Relaxed structures: Fm-3m RbCl(100) on F-43m BeSe(100)

5 cells of RbCl(100) on 8 of BeSe(100), with [031] along [001]; the film is strained by −0.5% and −0.5% in the plane and +0.4% along its normal. The learned potential PET-MAD placed the film on the substrate, for up to three pairs of terminations. DFT then relaxed up to 6 Å on each side of the interface, with the rest of the substrate held and the rest of the film rigid, and the same atoms of each slab alone.

The interface (56 Be, 30 Cl, 30 Rb and 56 Se atoms), relaxed in r2SCAN+rVV10:
172
Lattice="7.291 7.291 0 -7.291 7.291 0 0 0 51.2" pbc="T T F"
Se -1.826 3.645 6.646
Se -5.472 7.29 6.646
Se 1.819 7.29 6.646
Se -1.826 10.936 6.646
Be -3.177 3.644 8.194
Be -0.479 3.645 8.196
Be -6.823 7.29 8.194
Be -4.125 7.29 8.196
Be 0.468 7.29 8.194
Be 3.166 7.29 8.196
Be -3.177 10.935 8.194
Be -0.479 10.936 8.196
Se 0.001 1.821 9.351
Se -3.645 5.467 9.351
Se -0.004 5.468 9.352
Se 3.646 5.466 9.351
Se -3.649 9.113 9.352
Se 0.001 9.112 9.351
Se 3.642 9.113 9.352
Se -0.004 12.759 9.352
Be 1.821 5.441 10.648
Be -1.824 9.086 10.648
Be 5.467 9.086 10.648
Be 1.821 12.732 10.648
Be 1.821 1.847 10.652
Be -1.825 5.493 10.652
Be 5.466 5.493 10.652
Be 1.821 9.138 10.652
Se -1.822 3.642 11.919
Se 1.824 3.645 11.942
Se -5.468 7.287 11.919
Se -1.822 7.291 11.942
Se 1.823 7.287 11.919
Se 5.469 7.291 11.942
Se -1.822 10.933 11.919
Se 1.824 10.936 11.942
Be 0 0 13.21
Be -3.646 3.646 13.21
Be 0 3.646 13.21
Be 3.645 3.646 13.21
Be -3.645 7.291 13.21
Be 0 7.291 13.21
Be 3.645 7.291 13.21
Be 0 10.937 13.21
Se 0 1.823 14.498
Se -3.646 5.468 14.498
Se 0 5.468 14.498
Se 3.645 5.468 14.498
Se -3.646 9.114 14.498
Se 0 9.114 14.498
Se 3.646 9.114 14.498
Se 0 12.759 14.498
Be -1.823 1.823 15.787
Be 1.823 1.823 15.787
Be -5.468 5.468 15.787
Be -1.823 5.468 15.787
Be 1.823 5.468 15.787
Be 5.468 5.468 15.787
Be -1.823 9.114 15.787
Be 1.823 9.114 15.787
Se -1.823 3.646 17.076
Se 1.823 3.646 17.076
Se -5.468 7.291 17.076
Se -1.823 7.291 17.076
Se 1.823 7.291 17.076
Se 5.468 7.291 17.076
Se -1.823 10.937 17.076
Se 1.823 10.937 17.076
Be 0 0 18.365
Be -3.646 3.646 18.365
Be 0 3.646 18.365
Be 3.645 3.645 18.365
Be -3.645 7.291 18.365
Be 0 7.291 18.365
Be 3.645 7.291 18.365
Be 0 10.937 18.365
Se -0.003 5.468 19.64
Se -3.643 9.114 19.641
Se 3.646 9.114 19.634
Se 0 12.76 19.636
Se 0 1.826 19.659
Se -3.643 5.471 19.657
Se 3.647 5.466 19.657
Se -0.004 9.111 19.657
Be -1.799 5.469 20.937
Be 1.798 5.464 20.926
Be -5.441 9.118 20.931
Be -1.848 9.11 20.939
Be 1.846 9.11 20.92
Be 5.44 9.118 20.929
Be -1.795 12.759 20.93
Be 1.799 12.764 20.923
Se -1.83 3.649 22.242
Se 1.826 3.649 22.242
Se -5.468 7.295 22.232
Se 1.822 7.286 22.223
Se 5.467 7.295 22.227
Se -1.818 10.934 22.241
Se 1.823 10.936 22.211
Se -1.826 7.288 22.256
Be 0 0.481 23.391
Be -0.002 3.171 23.4
Be -3.665 4.097 23.407
Be 3.653 4.124 23.406
Be -3.658 6.831 23.423
Be 3.642 6.824 23.391
Be 0.011 7.74 23.411
Be 0.017 10.482 23.399
Se -0.044 1.821 24.944
Se -3.752 5.459 24.943
Se 3.694 5.479 24.941
Se 0.12 9.118 24.925
Rb 1.924 3.196 28.105
Cl 0.463 6.101 28.073
Cl -3.909 7.586 28.13
Rb 3.375 7.554 28.144
Rb 0.487 13.394 28.127
Rb -2.435 4.647 28.192
Rb -0.998 9.016 28.246
Cl 1.941 10.482 28.157
Cl -2.427 11.924 28.229
Cl -1.007 1.718 28.275
Cl 1.933 3.183 31.398
Cl -2.439 4.649 31.434
Rb 0.48 6.087 31.395
Rb -3.909 7.562 31.41
Cl 3.381 7.553 31.413
Rb 1.939 10.473 31.416
Rb -2.439 11.932 31.444
Cl 0.482 13.381 31.407
Rb -0.984 1.715 31.462
Cl -0.978 9.003 31.459
Cl -0.981 1.716 34.703
Rb 1.935 3.174 34.703
Rb -2.439 4.632 34.703
Cl 0.477 6.091 34.703
Cl -3.897 7.549 34.703
Rb 3.393 7.549 34.703
Rb -0.981 9.007 34.703
Cl 1.935 10.465 34.703
Cl -2.439 11.923 34.703
Rb 0.477 13.382 34.703
Rb -0.981 1.716 37.992
Cl 1.935 3.174 37.992
Cl -2.439 4.632 37.992
Rb 0.477 6.091 37.992
Rb -3.897 7.549 37.992
Cl 3.393 7.549 37.992
Cl -0.981 9.007 37.992
Rb 1.935 10.465 37.992
Rb -2.439 11.923 37.992
Cl 0.477 13.382 37.992
Cl -0.976 1.726 41.291
Rb 1.943 3.183 41.28
Rb -2.431 4.642 41.28
Cl 0.482 6.1 41.291
Cl -3.892 7.559 41.291
Rb 3.402 7.558 41.28
Rb -0.973 9.016 41.28
Cl 1.94 10.475 41.291
Cl -2.434 11.933 41.291
Rb 0.485 13.391 41.28
Rb -0.983 1.723 44.542
Cl 1.933 3.183 44.544
Cl -2.442 4.641 44.544
Rb 0.475 6.097 44.542
Rb -3.899 7.556 44.542
Cl 3.391 7.557 44.544
Cl -0.984 9.015 44.544
Rb 1.933 10.472 44.542
Rb -2.441 11.93 44.542
Cl 0.474 13.39 44.544

The strained slab of Fm-3m RbCl(100) alone (30 Cl and 30 Rb atoms), relaxed in r2SCAN+rVV10:
60
Lattice="7.291 7.291 0 -7.291 7.291 0 0 0 30.24" pbc="T T F"
Cl -0.982 1.726 6.92
Rb 1.934 3.181 6.929
Rb -2.441 4.64 6.939
Cl 0.475 6.1 6.931
Cl -3.899 7.555 6.929
Rb 3.392 7.556 6.932
Rb -0.983 9.014 6.943
Cl 1.932 10.473 6.93
Cl -2.442 11.933 6.923
Rb 0.476 13.388 6.93
Rb -0.977 1.711 10.19
Cl 1.938 3.173 10.183
Cl -2.437 4.631 10.189
Rb 0.482 6.087 10.188
Rb -3.897 7.546 10.189
Cl 3.396 7.55 10.185
Cl -0.98 9.007 10.191
Rb 1.939 10.463 10.19
Rb -2.437 11.922 10.19
Cl 0.478 13.38 10.183
Cl -0.978 1.704 13.479
Rb 1.939 3.163 13.479
Rb -2.436 4.621 13.479
Cl 0.48 6.079 13.479
Cl -3.894 7.537 13.479
Rb 3.397 7.537 13.479
Rb -0.978 8.995 13.479
Cl 1.939 10.454 13.479
Cl -2.436 11.912 13.479
Rb 0.48 13.37 13.479
Rb -0.978 1.704 16.768
Cl 1.939 3.163 16.768
Cl -2.436 4.621 16.768
Rb 0.48 6.079 16.768
Rb -3.894 7.537 16.768
Cl 3.397 7.537 16.768
Cl -0.978 8.995 16.768
Rb 1.939 10.454 16.768
Rb -2.436 11.912 16.768
Cl 0.48 13.37 16.768
Cl -0.973 1.714 20.068
Rb 1.947 3.172 20.056
Rb -2.428 4.63 20.056
Cl 0.486 6.089 20.068
Cl -3.889 7.547 20.068
Rb 3.405 7.546 20.056
Rb -0.97 9.005 20.056
Cl 1.944 10.463 20.068
Cl -2.431 11.922 20.068
Rb 0.489 13.379 20.056
Rb -0.98 1.711 23.318
Cl 1.936 3.171 23.32
Cl -2.439 4.629 23.32
Rb 0.478 6.086 23.318
Rb -3.896 7.544 23.318
Cl 3.394 7.546 23.32
Cl -0.98 9.004 23.32
Rb 1.937 10.46 23.318
Rb -2.438 11.918 23.318
Cl 0.478 13.378 23.32
